Relaxed structures from a DFT study of a Si dangling bond (backed by two Ge and one O) near the interface of HfO2/SiO2 on Si0.75Ge0.25(001) strained to Si

They can include metastable forms and reference structures, such as a clean host or a free molecule. Learned potentials proposed many of the starting structures, and made any amorphous part.

A reaction's end (Ge22H5Hf33O130SSi100, net moment 1 μB), relaxed in r2SCAN:
291
Lattice="10.8885 0 0 0 10.8885 0 1.0626 -0.3853 38.1647" pbc="T T T"
O 2.844 2.759 0.087
O 8.3 8.131 0.137
Si 4.047 3.86 0.232
Si 9.471 9.261 0.207
Si 1.587 1.752 0.335
Si 1.994 7.058 0.288
Si 4.079 9.391 0.344
Si 7.199 6.972 0.406
Si 7.503 1.803 0.504
Si 9.139 3.572 0.5
Si 0.24 8.133 1.506
Si 8.51 0.044 1.642
Ge 2.8 0.061 1.572
Si 5.672 2.769 1.619
Si 3.064 5.506 1.64
Ge 8.295 5.386 1.745
Ge 5.591 8.154 1.666
Ge 0.062 2.752 1.775
Si 4.29 1.373 2.951
Ge 1.554 4.209 3.003
Si 9.803 6.785 2.97
Si 1.501 9.51 2.991
Ge 7.018 9.61 2.982
Si 6.909 4.085 3.147
Si 4.323 6.784 3.135
Si 9.76 1.286 3.183
Si 5.607 0.035 4.384
Ge 2.925 2.733 4.367
Si 8.34 2.706 4.436
Si 0.196 5.502 4.443
Si 2.905 8.193 4.382
Ge 8.399 8.155 4.36
Si 5.642 5.456 4.535
Si 0.243 10.837 4.487
Si 1.581 1.362 5.812
Si 6.969 1.362 5.765
Si 4.249 4.093 5.805
Si 9.728 4.09 5.787
Si 1.558 6.847 5.767
Si 7.034 6.824 5.832
Si 4.279 9.543 5.778
Si 9.73 9.513 5.793
Si 2.958 0.037 7.175
Ge 8.345 -0.002 7.151
Si 0.202 2.727 7.168
Ge 5.605 2.707 7.16
Ge 2.897 5.476 7.174
Si 8.402 5.467 7.179
Ge 11.062 8.141 7.183
Si 5.65 8.189 7.175
Si 9.728 1.365 8.536
Si 4.285 1.362 8.599
Si 1.534 4.098 8.559
Ge 6.992 4.114 8.55
Si 4.309 6.814 8.555
Si 9.715 6.792 8.61
Si 6.998 9.529 8.574
Ge 1.562 9.562 8.552
Si 5.681 0.02 9.947
Si 11.029 -0.003 9.92
Si 2.94 2.787 9.911
Ge 8.35 2.694 9.959
Si 11.086 5.44 9.961
Si 5.624 5.463 9.954
Ge 2.954 8.17 9.966
Si 8.352 8.177 9.954
Si 1.544 1.39 11.144
Si 9.693 4.106 11.297
Si 1.553 6.8 11.337
Si 6.976 6.823 11.3
Si 4.363 9.555 11.301
Si 6.993 1.337 11.407
Si 4.301 4.107 11.367
Si 9.687 9.537 11.362
Ge 2.948 0.1 12.521
Ge 11.047 2.651 12.557
Si 2.967 5.526 12.713
Ge 8.324 5.467 12.706
Si 11.087 8.173 12.692
Si 8.327 -0.031 12.809
Si 5.652 2.724 12.773
Ge 5.672 8.183 12.761
Ge 1.554 4.064 13.896
Si 1.635 9.588 13.887
Si 4.278 1.323 14.089
Si 9.759 1.311 14.077
Si 9.735 6.841 14.089
Si 6.974 4.094 14.174
Si 4.226 6.902 14.197
Ge 7.024 9.516 14.362
Si 2.631 2.494 15.243
Si 10.91 5.204 15.245
Si 0.535 0.168 15.313
Si 8.702 2.96 15.333
Si 3.247 8.759 15.366
Si 5.043 10.409 15.414
Si 5.828 5.749 15.46
Si 8.243 7.824 15.637
O 1.56 1.367 15.755
O 9.808 4.093 15.811
O 7.053 6.741 15.898
H 0.792 5.814 16.349
O 3.061 3.298 16.586
O 8.166 2.183 16.669
O 11.176 10.234 16.718
H 5.281 -0.047 16.822
O 2.461 8.636 16.834
O 5.102 5.403 16.879
O 8.89 8.065 17.131
Si 1.263 9.351 17.691
Si 2.588 3.369 18.131
O 6.469 3.546 18.051
Si 7.851 2.708 18.168
O 1.062 3.962 18.24
O 10.024 5.895 18.165
Si 5.306 4.645 18.284
Si 9.777 7.484 18.37
O 11.208 8.237 18.391
O 2.681 1.888 18.747
O 9.22 3.454 18.661
O 3.82 4.209 18.803
Si 10.497 4.476 18.815
O 1.951 10.253 18.844
O 7.437 1.492 19.123
O 5.941 5.571 19.452
Si 2.059 0.746 19.688
O 8.991 7.724 19.797
O 0.559 1.272 20.049
O 6.662 10.061 20.139
Si 7.525 0.537 20.411
O 10.723 4.725 20.385
O 9.121 0.25 20.594
O 2.921 0.558 21.036
Si 6.382 5.18 20.965
Si 10.383 1.025 21.214
O 7.826 4.522 21.234
Si 9.189 7.981 21.39
Hf 5.994 8.79 21.47
O 5.279 4.147 21.593
O 6.379 6.652 21.671
O 10.361 8.945 21.741
O 7.069 1.203 21.802
O 3.245 5.745 21.818
Hf 9.71 4.454 21.992
O 4.142 8.218 22.038
O 10.022 2.408 22.059
O 9.316 6.572 22.244
O 7.85 8.564 22.218
O 2.845 3.129 22.322
Si 3.882 4.352 22.348
O 1.543 7.686 22.303
O 11.038 0.271 22.493
Si 3.006 7.172 22.524
O 5.385 10.268 22.73
Hf 3.14 1.022 22.947
O 11.285 4.805 23.304
Hf 0.686 9.222 23.279
O 2.577 9.942 23.446
Hf 7.575 6.628 23.495
Hf 6.572 0.84 23.691
O 4.896 1.949 23.736
O 1.583 1.802 23.892
O 3.833 4.587 24.006
O 6.463 4.997 23.977
Hf 10.427 1.53 24.116
O 8.852 4.853 24.109
O 8.4 1.973 24.162
O 3.339 7.193 24.199
O 5.873 7.604 24.199
Hf 1.837 3.817 24.331
Hf 4.432 9.181 24.279
O 11.453 7.814 24.812
Hf 10.421 6.02 24.894
O 10.623 10.588 24.884
O 8.722 7.44 24.95
O 6.214 10.137 25.044
Hf 5.032 5.911 25.14
O 3.71 0.326 25.207
Hf 7.493 3.596 25.17
O 10.991 3.064 25.414
O 1.373 5.468 25.624
O 6.572 1.661 25.701
Hf 4.534 2.19 25.873
O 2.709 3 26.056
O 5.578 4 26.087
Hf 2.15 7.305 26.161
O 3.707 8.762 26.178
O 6.691 6.259 26.484
O 3.756 6.014 26.664
O 8.592 9.752 26.681
O 9.78 5.981 26.768
Hf 6.809 -0.26 26.91
Hf 8.289 7.572 26.945
Hf 10.512 10.408 26.938
O 1.446 0.763 26.998
O 1.271 9.108 27.015
O 7.984 3.748 27.063
Hf 3.012 10.462 27.051
O 9.911 1.441 27.178
Hf 0.934 2.705 27.316
O 4.677 0.882 27.504
O 6.471 8.808 27.711
Hf 6.5 4.909 28.056
O 1.94 6.894 28.217
O 9.965 7.929 28.177
O 7.253 1.118 28.344
O 10.378 3.901 28.358
Hf 8.864 2.483 28.52
O 2.231 3.79 28.474
O 4.895 3.662 28.618
Hf 3.376 5.466 28.65
O 8.017 6.158 28.712
Hf 9.952 5.844 28.912
O 5.221 6.389 29.014
O 2.779 9.688 29.006
O 10.612 10.323 29.016
Hf 0.83 8.499 29.122
Hf 5.583 1.861 29.358
O 0.919 1.861 29.482
O 7.288 3.451 29.559
Hf 5.765 8.336 29.556
O 5.392 10.479 29.813
O 3.712 1.492 30.052
O 11.083 6.925 30.262
O 9.271 1.862 30.418
Hf 2.348 2.966 30.356
O 2.902 5.108 30.534
O 7.424 8.272 30.473
Hf 10.893 0.489 30.717
Hf 3.579 10.345 30.671
O 9.523 4.658 30.895
O 0.936 9.37 31.018
O 4.427 8.483 31.087
O 5.845 2.464 31.397
Hf 7.925 3.217 31.541
O 1.911 0.9 31.746
O 1.048 3.697 31.795
Si 10.57 4.507 32.109
Si 7.756 8.389 32.051
O 3.501 3.384 32.217
O 7.046 4.873 32.233
O 9.215 7.832 32.308
Hf 11.211 7.874 32.294
O 9.909 0.087 32.434
O 2.388 7.216 32.415
O 7.497 9.918 32.508
Hf 2.509 5.203 32.609
Si 4.816 2.586 32.662
O 7.814 1.681 32.782
O 11.227 5.816 32.774
O 6.558 7.533 32.817
O 3.11 9.834 32.809
O 4.231 1.102 33.038
Si 8.441 0.233 33.08
Si 2.702 0.478 33.124
O 4.72 5.965 33.125
O 9.759 3.582 33.213
Si 6.374 5.922 33.224
Hf 4.074 7.981 33.165
O 5.425 3.304 33.997
O 11.189 8.693 34.104
O 1.908 0.78 34.464
H 5.809 10.522 34.524
O 2.38 5.117 34.577
O 8.29 0.079 34.711
O 7.162 5.829 34.652
Si 9.98 3.449 34.872
O 3.279 7.545 34.965
S 5.458 9.357 35.087
O 11.498 2.885 35.225
O 8.789 2.527 35.424
O 9.624 4.926 35.408
O 9.203 7.482 35.392
O 3.488 2.518 35.491
Si 5.109 2.799 35.528
Si 10.722 8.105 35.522
Si 1.945 1.959 35.586
Si 8.461 6.058 35.609
Si 2.346 6.371 35.594
H 4.329 9.848 35.62
Si 7.827 1.255 35.719
O 6.207 1.573 35.656
O 11.724 6.889 35.893
O 5.439 3.782 36.788
O 10.812 9.179 36.774
O 1.854 1.258 37.047
O 2.802 5.846 37.072
O 7.855 5.968 37.116
O 8.128 0.775 37.219
H 10.695 3.626 37.346
O 4.028 7.913 37.978

A reaction's end (Ge22H5Hf33O130SSi100, net moment 1 μB), relaxed in r2SCAN:
291
Lattice="10.8885 0 0 0 10.8885 0 1.0626 -0.3853 38.1647" pbc="T T T"
O 2.834 2.756 0.087
O 8.295 8.129 0.138
Si 4.04 3.853 0.23
Si 9.467 9.258 0.207
Si 1.578 1.749 0.33
Si 1.997 7.059 0.289
Si 7.189 6.975 0.412
Si 4.075 9.4 0.357
Si 7.496 1.796 0.497
Si 9.131 3.567 0.497
Si 0.24 8.132 1.504
Si 8.505 0.041 1.641
Ge 2.788 0.061 1.574
Si 5.665 2.762 1.615
Si 3.06 5.501 1.639
Ge 8.288 5.382 1.742
Ge 5.585 8.157 1.676
Ge 0.055 2.749 1.774
Si 4.283 1.369 2.951
Ge 1.548 4.205 3.002
Si 9.8 6.782 2.966
Si 1.494 9.509 2.994
Ge 7.017 9.609 2.987
Si 6.902 4.08 3.143
Si 4.317 6.778 3.136
Si 9.755 1.284 3.182
Si 5.602 0.034 4.385
Ge 2.921 2.731 4.367
Si 8.334 2.704 4.435
Si 0.191 5.499 4.441
Si 2.9 8.189 4.382
Ge 8.397 8.151 4.36
Si 5.637 5.45 4.534
Si 0.237 10.834 4.489
Si 1.576 1.36 5.811
Si 6.964 1.36 5.765
Si 4.245 4.09 5.805
Si 9.723 4.088 5.786
Si 1.553 6.845 5.767
Si 7.03 6.82 5.831
Si 4.274 9.539 5.778
Si 9.725 9.51 5.795
Si 2.954 0.034 7.174
Ge 8.34 -0.005 7.151
Ge 5.6 2.705 7.161
Si 11.086 2.725 7.167
Ge 2.892 5.473 7.173
Si 8.399 5.464 7.179
Ge 11.058 8.139 7.184
Si 5.646 8.185 7.174
Si 9.724 1.363 8.536
Si 4.28 1.359 8.6
Si 1.53 4.096 8.559
Ge 6.988 4.112 8.55
Si 4.305 6.812 8.555
Si 9.711 6.789 8.61
Si 6.994 9.526 8.574
Ge 1.559 9.56 8.553
Si 5.677 0.018 9.947
Si 11.025 -0.005 9.92
Si 2.936 2.785 9.911
Ge 8.347 2.692 9.959
Si 11.083 5.438 9.961
Si 5.621 5.461 9.954
Ge 2.951 8.168 9.966
Si 8.348 8.175 9.954
Si 1.541 1.388 11.143
Si 9.689 4.104 11.297
Si 1.55 6.798 11.336
Si 6.973 6.821 11.3
Si 4.36 9.553 11.302
Si 6.989 1.335 11.406
Si 4.298 4.105 11.367
Si 9.684 9.536 11.362
Ge 2.945 0.098 12.521
Ge 11.044 2.65 12.557
Si 2.965 5.525 12.713
Ge 8.321 5.466 12.706
Si 11.084 8.172 12.691
Si 8.325 -0.033 12.809
Si 5.649 2.722 12.773
Ge 5.67 8.181 12.761
Ge 1.551 4.063 13.896
Si 1.633 9.587 13.888
Si 4.275 1.321 14.088
Si 9.757 1.309 14.078
Si 9.732 6.84 14.088
Si 6.971 4.092 14.174
Si 4.224 6.901 14.197
Ge 7.022 9.514 14.362
Si 2.63 2.494 15.243
Si 10.908 5.203 15.244
Si 0.533 0.167 15.313
Si 8.7 2.959 15.332
Si 3.245 8.758 15.366
Si 5.041 10.407 15.414
Si 5.826 5.749 15.46
Si 8.242 7.823 15.637
O 1.558 1.367 15.755
O 9.806 4.092 15.81
O 7.052 6.74 15.898
H 0.789 5.813 16.348
O 3.06 3.297 16.585
O 8.165 2.183 16.669
O 11.175 10.235 16.719
H 5.279 -0.049 16.822
O 2.459 8.636 16.835
O 5.101 5.403 16.88
O 8.889 8.064 17.132
Si 1.262 9.351 17.692
Si 2.588 3.369 18.131
O 6.47 3.548 18.051
Si 7.851 2.709 18.168
O 1.062 3.962 18.24
O 10.024 5.895 18.165
Si 5.306 4.646 18.285
Si 9.776 7.484 18.37
O 11.208 8.237 18.391
O 2.681 1.888 18.746
O 9.221 3.454 18.661
O 3.82 4.209 18.804
Si 10.497 4.477 18.815
O 1.95 10.254 18.845
O 7.437 1.493 19.124
O 5.941 5.573 19.453
Si 2.06 0.747 19.689
O 8.992 7.724 19.798
O 0.56 1.274 20.05
O 6.663 10.062 20.14
Si 7.526 0.539 20.411
O 10.724 4.726 20.385
O 9.123 0.252 20.594
O 2.922 0.56 21.037
Si 6.383 5.183 20.966
Si 10.383 1.027 21.215
O 7.828 4.524 21.234
Si 9.191 7.983 21.39
Hf 5.995 8.792 21.471
O 5.281 4.148 21.595
O 6.381 6.654 21.671
O 10.363 8.946 21.74
O 7.071 1.205 21.802
O 3.248 5.747 21.819
Hf 9.711 4.456 21.992
O 4.144 8.221 22.038
O 10.024 2.41 22.06
O 9.318 6.574 22.245
O 7.853 8.566 22.219
O 2.847 3.131 22.323
Si 3.884 4.354 22.349
O 1.545 7.687 22.305
O 11.037 0.273 22.494
Si 3.009 7.174 22.525
O 5.386 10.271 22.73
Hf 3.143 1.024 22.947
O 11.287 4.806 23.304
Hf 0.688 9.224 23.28
O 2.578 9.944 23.446
Hf 7.577 6.63 23.496
Hf 6.574 0.843 23.691
O 4.898 1.952 23.737
O 1.585 1.804 23.892
O 3.835 4.589 24.007
O 6.466 5 23.978
Hf 10.429 1.531 24.117
O 8.855 4.855 24.11
O 8.403 1.975 24.163
O 3.342 7.196 24.2
O 5.875 7.607 24.2
Hf 1.839 3.819 24.331
Hf 4.434 9.184 24.28
O 11.456 7.817 24.814
Hf 10.424 6.022 24.894
O 10.626 10.59 24.886
O 8.724 7.443 24.951
O 6.218 10.139 25.043
Hf 5.034 5.913 25.141
O 3.713 0.328 25.207
Hf 7.496 3.598 25.171
O 10.994 3.065 25.415
O 1.376 5.471 25.623
O 6.575 1.664 25.701
Hf 4.536 2.192 25.873
O 2.711 3.002 26.056
O 5.58 4.002 26.088
Hf 2.153 7.308 26.161
O 3.709 8.764 26.179
O 6.694 6.262 26.485
O 3.758 6.016 26.664
O 8.595 9.754 26.684
O 9.784 5.984 26.768
Hf 6.812 -0.256 26.91
Hf 8.292 7.574 26.947
Hf 10.515 10.41 26.94
O 1.449 0.765 27.001
O 1.275 9.111 27.017
O 7.986 3.75 27.064
Hf 3.016 10.465 27.053
O 9.914 1.442 27.18
Hf 0.937 2.707 27.316
O 4.681 0.886 27.504
O 6.468 8.813 27.708
Hf 6.504 4.912 28.057
O 1.943 6.896 28.217
O 9.97 7.932 28.177
O 7.257 1.122 28.344
O 10.381 3.903 28.357
Hf 8.867 2.486 28.521
O 2.234 3.791 28.473
O 4.899 3.668 28.622
Hf 3.379 5.468 28.649
O 8.022 6.158 28.712
Hf 9.958 5.846 28.911
O 5.222 6.394 29.014
O 2.786 9.691 29.009
O 10.616 10.325 29.019
Hf 0.835 8.502 29.122
Hf 5.587 1.863 29.36
O 0.921 1.865 29.485
O 7.293 3.454 29.561
Hf 5.76 8.343 29.552
O 5.394 10.487 29.816
O 3.715 1.498 30.05
O 11.088 6.928 30.262
O 9.273 1.863 30.419
Hf 2.351 2.971 30.357
O 2.9 5.112 30.533
O 7.426 8.272 30.456
Hf 10.899 0.491 30.72
Hf 3.58 10.354 30.676
O 9.53 4.66 30.895
O 0.942 9.372 31.02
O 4.429 8.492 31.091
O 5.852 2.463 31.399
Hf 7.931 3.219 31.542
O 1.919 0.896 31.744
O 1.054 3.697 31.801
Si 7.761 8.389 32.032
Si 10.576 4.509 32.109
O 3.512 3.389 32.212
O 7.052 4.873 32.241
O 9.219 7.833 32.296
Hf 11.215 7.874 32.291
O 9.915 0.093 32.44
O 2.394 7.221 32.414
O 7.505 9.921 32.484
Hf 2.519 5.206 32.61
Si 4.821 2.583 32.663
O 7.821 1.686 32.786
O 11.232 5.819 32.774
O 6.565 7.534 32.801
O 3.115 9.837 32.82
O 4.231 1.102 33.036
Si 8.44 0.235 33.069
Si 2.705 0.481 33.131
O 4.721 5.974 33.124
O 9.759 3.589 33.212
Si 6.372 5.929 33.217
Hf 4.072 7.996 33.167
O 5.424 3.301 34.001
O 11.182 8.692 34.103
O 1.891 0.791 34.455
O 2.38 5.119 34.577
O 8.266 0.059 34.703
O 7.143 5.852 34.658
H 6.644 9.679 34.847
Si 9.974 3.445 34.87
O 3.269 7.549 34.962
O 11.492 2.893 35.228
S 5.384 9.344 35.204
O 8.788 2.507 35.408
O 9.601 4.917 35.413
O 9.194 7.483 35.391
O 3.479 2.521 35.489
Si 5.102 2.785 35.528
Si 10.717 8.104 35.522
Si 1.938 1.961 35.585
Si 8.451 6.059 35.612
Si 2.338 6.374 35.593
Si 7.811 1.249 35.712
O 6.198 1.561 35.655
H 5.74 8.149 35.702
O 11.713 6.883 35.891
O 5.435 3.772 36.787
O 10.803 9.176 36.773
O 1.839 1.263 37.046
O 2.8 5.853 37.07
O 7.833 5.987 37.115
O 8.126 0.766 37.209
H 10.688 3.621 37.344
O 4.047 7.902 37.98

A reaction's end (Ge22H5Hf33O130SSi100, net moment 1 μB), relaxed in r2SCAN:
291
Lattice="10.8885 0 0 0 10.8885 0 1.0626 -0.3853 38.1647" pbc="T T T"
O 2.838 2.743 0.081
O 8.285 8.124 0.138
Si 4.038 3.846 0.225
Si 9.459 9.249 0.212
Si 3.99 9.279 0.247
Si 1.574 1.744 0.308
Si 1.891 6.946 0.324
Si 7.197 6.953 0.402
Si 7.508 1.803 0.486
Si 9.146 3.564 0.494
Ge 2.816 0.036 1.484
Si 0.194 8.094 1.524
Si 8.495 0.034 1.632
Si 5.669 2.756 1.602
Ge 5.564 8.139 1.618
Ge 8.287 5.367 1.742
Si 3.034 5.451 1.659
Ge 0.056 2.725 1.772
Si 4.283 1.342 2.913
Si 1.514 9.487 2.943
Ge 1.535 4.167 3.022
Si 9.771 6.763 2.989
Ge 6.99 9.593 2.954
Si 6.898 4.067 3.136
Si 4.3 6.773 3.108
Si 9.748 1.266 3.176
Si 5.59 0.016 4.366
Ge 2.917 2.688 4.356
Si 8.33 2.689 4.428
Si 0.179 5.478 4.445
Ge 8.363 8.138 4.353
Si 2.892 8.177 4.367
Si 5.628 5.446 4.511
Si 0.251 10.813 4.454
Si 6.956 1.341 5.749
Si 1.57 1.332 5.805
Si 4.239 4.072 5.779
Si 9.713 4.069 5.787
Si 1.546 6.829 5.756
Si 7.012 6.805 5.829
Si 4.266 9.524 5.767
Si 9.724 9.495 5.763
Ge 8.342 -0.02 7.131
Ge 5.595 2.692 7.144
Si 2.948 0.014 7.169
Si 11.081 2.704 7.16
Si 8.387 5.449 7.173
Ge 2.888 5.454 7.157
Ge 11.047 8.124 7.168
Si 5.634 8.172 7.169
Si 9.718 1.346 8.527
Si 1.525 4.08 8.548
Ge 6.979 4.095 8.543
Si 4.295 6.794 8.546
Ge 1.549 9.541 8.543
Si 4.275 1.347 8.587
Si 9.704 6.776 8.6
Si 6.993 9.513 8.56
Si 5.675 0.006 9.933
Si 11.018 -0.021 9.912
Si 2.931 2.771 9.903
Si 5.613 5.446 9.946
Si 8.342 8.161 9.945
Ge 8.341 2.677 9.951
Si 11.077 5.424 9.95
Ge 2.942 8.15 9.957
Si 1.534 1.373 11.135
Si 9.684 4.09 11.289
Si 1.543 6.782 11.33
Si 6.967 6.806 11.292
Si 4.355 9.539 11.288
Si 6.984 1.321 11.399
Si 4.291 4.091 11.361
Si 9.678 9.521 11.355
Ge 2.941 0.084 12.511
Ge 11.039 2.637 12.551
Si 2.959 5.512 12.708
Ge 8.315 5.451 12.7
Si 11.079 8.158 12.685
Si 8.32 -0.046 12.802
Si 5.644 2.71 12.766
Ge 5.664 8.169 12.752
Ge 1.546 4.05 13.89
Si 1.628 9.574 13.881
Si 4.269 1.309 14.08
Si 9.75 1.297 14.072
Si 9.727 6.827 14.082
Si 6.965 4.079 14.172
Si 4.218 6.89 14.192
Ge 7.018 9.501 14.354
Si 2.626 2.484 15.239
Si 10.903 5.191 15.239
Si 0.529 0.156 15.307
Si 8.694 2.945 15.333
Si 3.24 8.749 15.362
Si 5.038 10.397 15.405
Si 5.821 5.739 15.457
Si 8.24 7.812 15.633
O 1.553 1.356 15.745
O 9.8 4.08 15.802
O 7.049 6.728 15.888
H 0.785 5.802 16.341
O 3.055 3.287 16.581
O 8.167 2.17 16.672
O 11.172 10.227 16.713
H 5.277 -0.058 16.812
O 2.459 8.634 16.832
O 5.095 5.401 16.877
O 8.887 8.054 17.127
Si 1.261 9.348 17.692
O 6.475 3.552 18.035
Si 2.587 3.362 18.129
Si 7.851 2.706 18.169
O 1.063 3.96 18.237
O 10.023 5.891 18.163
Si 5.308 4.643 18.283
Si 9.775 7.479 18.37
O 11.207 8.231 18.385
O 2.677 1.882 18.744
O 9.224 3.449 18.657
O 3.823 4.199 18.798
Si 10.498 4.473 18.817
O 1.945 10.251 18.845
O 7.427 1.502 19.134
O 5.943 5.568 19.451
Si 2.057 0.744 19.693
O 8.994 7.726 19.796
O 0.558 1.272 20.055
O 6.658 10.069 20.148
Si 7.521 0.544 20.421
O 10.725 4.725 20.385
O 9.119 0.259 20.595
O 2.921 0.561 21.04
Si 6.387 5.187 20.967
Si 10.38 1.031 21.22
O 7.831 4.528 21.232
Si 9.195 7.988 21.39
Hf 5.995 8.799 21.484
O 5.284 4.155 21.598
O 6.387 6.66 21.668
O 10.37 8.95 21.735
O 7.071 1.208 21.814
O 3.249 5.753 21.823
Hf 9.714 4.461 21.997
O 4.142 8.227 22.027
O 10.024 2.415 22.062
O 9.321 6.578 22.243
O 7.859 8.572 22.221
O 2.855 3.135 22.326
O 1.546 7.692 22.31
Si 3.888 4.362 22.354
O 11.03 0.276 22.501
Si 3.011 7.182 22.527
O 5.386 10.277 22.744
Hf 3.148 1.03 22.952
O 11.29 4.81 23.306
Hf 0.689 9.23 23.283
Hf 7.582 6.639 23.499
O 2.58 9.95 23.451
Hf 6.577 0.846 23.706
O 4.902 1.956 23.747
O 1.588 1.809 23.891
O 3.838 4.599 24.01
O 6.469 5.01 23.979
Hf 10.432 1.538 24.125
O 8.858 4.862 24.111
O 8.406 1.98 24.169
O 3.346 7.208 24.202
O 5.877 7.619 24.193
Hf 1.843 3.825 24.335
Hf 4.433 9.194 24.293
O 11.457 7.826 24.818
Hf 10.426 6.03 24.898
O 10.634 10.598 24.895
O 8.727 7.451 24.953
Hf 5.038 5.924 25.143
O 6.216 10.145 25.062
O 3.713 0.333 25.216
Hf 7.496 3.606 25.173
O 11.001 3.071 25.42
O 1.38 5.479 25.623
O 6.578 1.672 25.709
Hf 4.54 2.197 25.883
O 2.716 3.009 26.06
O 5.582 4.012 26.09
Hf 2.152 7.317 26.167
O 3.713 8.77 26.19
O 6.695 6.274 26.485
O 3.758 6.027 26.664
O 8.599 9.768 26.686
O 9.793 5.997 26.772
Hf 6.813 -0.253 26.931
Hf 10.518 10.419 26.95
O 1.457 0.774 27.012
Hf 8.296 7.586 26.953
O 1.28 9.121 27.025
O 7.992 3.762 27.063
Hf 3.02 10.471 27.068
O 9.922 1.453 27.189
Hf 0.943 2.715 27.325
O 4.688 0.889 27.513
O 6.493 8.814 27.735
Hf 6.508 4.921 28.058
O 1.936 6.899 28.22
O 9.973 7.947 28.183
O 7.264 1.133 28.354
O 10.389 3.918 28.359
Hf 8.874 2.501 28.527
O 2.245 3.797 28.478
O 4.905 3.671 28.622
Hf 3.38 5.478 28.648
O 8.028 6.17 28.708
Hf 9.964 5.862 28.917
O 5.224 6.396 29.014
O 2.794 9.693 29.023
O 10.623 10.337 29.029
Hf 0.84 8.517 29.134
Hf 5.593 1.874 29.369
O 0.931 1.878 29.492
O 7.301 3.475 29.561
Hf 5.764 8.335 29.579
O 5.404 10.485 29.822
O 3.726 1.504 30.062
O 11.085 6.951 30.276
O 9.283 1.891 30.424
Hf 2.362 2.982 30.364
O 2.897 5.14 30.532
O 7.403 8.208 30.52
Hf 10.906 0.505 30.731
Hf 3.598 10.35 30.691
O 9.543 4.684 30.892
O 0.949 9.386 31.032
O 4.442 8.495 31.117
O 5.862 2.491 31.399
Hf 7.938 3.249 31.544
O 1.928 0.903 31.752
O 1.065 3.714 31.803
Si 10.59 4.529 32.106
Si 7.746 8.408 32.088
O 3.525 3.417 32.209
O 7.063 4.921 32.232
O 9.211 7.862 32.35
Hf 11.213 7.896 32.307
O 9.907 0.107 32.432
O 2.405 7.26 32.479
O 7.491 9.957 32.459
Hf 2.54 5.243 32.607
Si 4.829 2.606 32.662
O 7.826 1.715 32.783
O 11.244 5.839 32.772
O 3.14 9.851 32.842
O 6.549 7.585 32.908
O 4.238 1.13 33.037
Si 8.43 0.254 33.066
Si 2.721 0.495 33.136
O 4.726 5.985 33.124
O 9.762 3.609 33.203
Si 6.375 5.948 33.235
Hf 4.1 8.023 33.24
O 5.434 3.319 34.004
O 11.194 8.724 34.116
O 1.898 0.799 34.456
O 2.389 5.116 34.573
O 8.29 0.08 34.693
O 7.165 5.834 34.666
H 5.14 9.244 34.816
Si 9.974 3.448 34.859
O 3.353 7.513 35.032
O 11.49 2.896 35.22
O 8.773 2.534 35.4
O 9.636 4.924 35.415
O 9.22 7.478 35.403
O 3.482 2.532 35.492
Si 5.106 2.796 35.525
Si 10.736 8.116 35.525
Si 1.94 1.975 35.574
Si 8.478 6.053 35.605
Si 2.363 6.352 35.608
Si 7.813 1.251 35.694
O 6.196 1.572 35.669
O 11.751 6.911 35.887
H 6.238 8.051 36.261
S 5.959 9.356 36.439
O 5.428 3.785 36.79
O 10.812 9.177 36.789
O 1.829 1.277 37.036
O 2.738 5.758 37.09
O 7.849 5.967 37.107
O 8.15 0.791 37.198
H 10.705 3.623 37.344
O 3.912 7.808 38.038
